Relaxed point defects in GaGeFe6 (Fm-3m)

Each is one defect in a periodic cell, named by the atoms that it adds and removes. Nearby atoms may have rearranged, and its site needn't be the most stable one. Unless it was free, the lattice is the bulk crystal's, which may come from another functional.

One interstitial H atom (Fe48Ga8Ge8H, net moment 119.6 μB), relaxed in r2SCAN with the lattice free:
65
Lattice="7.3051 0 -7.3051 -7.3051 -7.3051 0 0 7.3051 -7.3051" pbc="T T T"
Fe 1.826 1.835 -14.587
Ge -0.001 0.008 -10.973
Fe 1.826 1.835 -10.974
Ge 3.653 3.662 -10.973
Fe 5.478 5.488 -10.974
Fe 1.826 -3.605 -9.146
Fe -0.004 -1.815 -9.146
Fe -1.825 0.006 -9.146
Fe 1.826 0.008 -9.146
Fe -3.615 1.835 -9.146
Fe -0.002 1.835 -9.146
Fe 3.653 1.835 -9.146
Fe 7.266 1.835 -9.146
Fe 1.826 3.663 -9.146
Fe 5.476 3.665 -9.146
Fe 3.655 5.486 -9.146
Fe 1.826 7.276 -9.146
Ge -0.008 -3.636 -7.313
Fe -1.827 -1.817 -7.318
Fe 1.826 -1.815 -7.317
Ge -3.646 0.002 -7.313
Ga -0.001 0.009 -7.32
Ge 3.653 0.008 -7.319
Fe -1.825 1.835 -7.317
Fe 1.826 1.835 -7.319
Fe 5.476 1.835 -7.317
Ge -0.001 3.662 -7.319
Ga 3.652 3.662 -7.32
Fe 1.826 5.486 -7.317
Fe -0.004 -5.47 -5.492
Fe -1.827 -3.642 -5.494
Fe 1.826 -3.64 -5.492
Fe -3.651 -1.817 -5.494
Fe -0.002 -1.817 -5.494
Fe 3.654 -1.817 -5.494
Fe -5.479 0.006 -5.492
Fe -1.827 0.007 -5.494
Fe 1.826 0.006 -5.496
Fe 5.478 0.007 -5.494
Fe -3.65 1.835 -5.492
Fe -0.004 1.835 -5.496
Fe 3.655 1.835 -5.496
Fe -1.827 3.663 -5.494
Fe 1.826 3.665 -5.496
Fe -0.002 5.488 -5.494
Fe -1.825 -5.47 -3.671
Ge -3.646 -3.636 -3.675
Ga -0.001 -3.643 -3.668
Fe -5.479 -1.815 -3.671
Fe -1.827 -1.817 -3.669
Fe 1.826 -1.819 -3.671
Ga -3.653 0.009 -3.668
Ge -0.008 0.002 -3.675
Ga 3.657 0.004 -3.672
Fe -1.829 1.835 -3.671
Fe 1.826 1.835 -3.706
Ga -0.005 3.666 -3.672
H -5.479 -5.47 -1.841
Fe -1.825 -3.64 -1.841
Fe -3.65 -1.815 -1.841
Fe -0.004 -1.819 -1.841
Fe -1.829 0.006 -1.841
Ga -3.648 -3.639 -0.01
Fe -1.827 -1.817 -0.013
Ga -0.005 0.004 -0.01
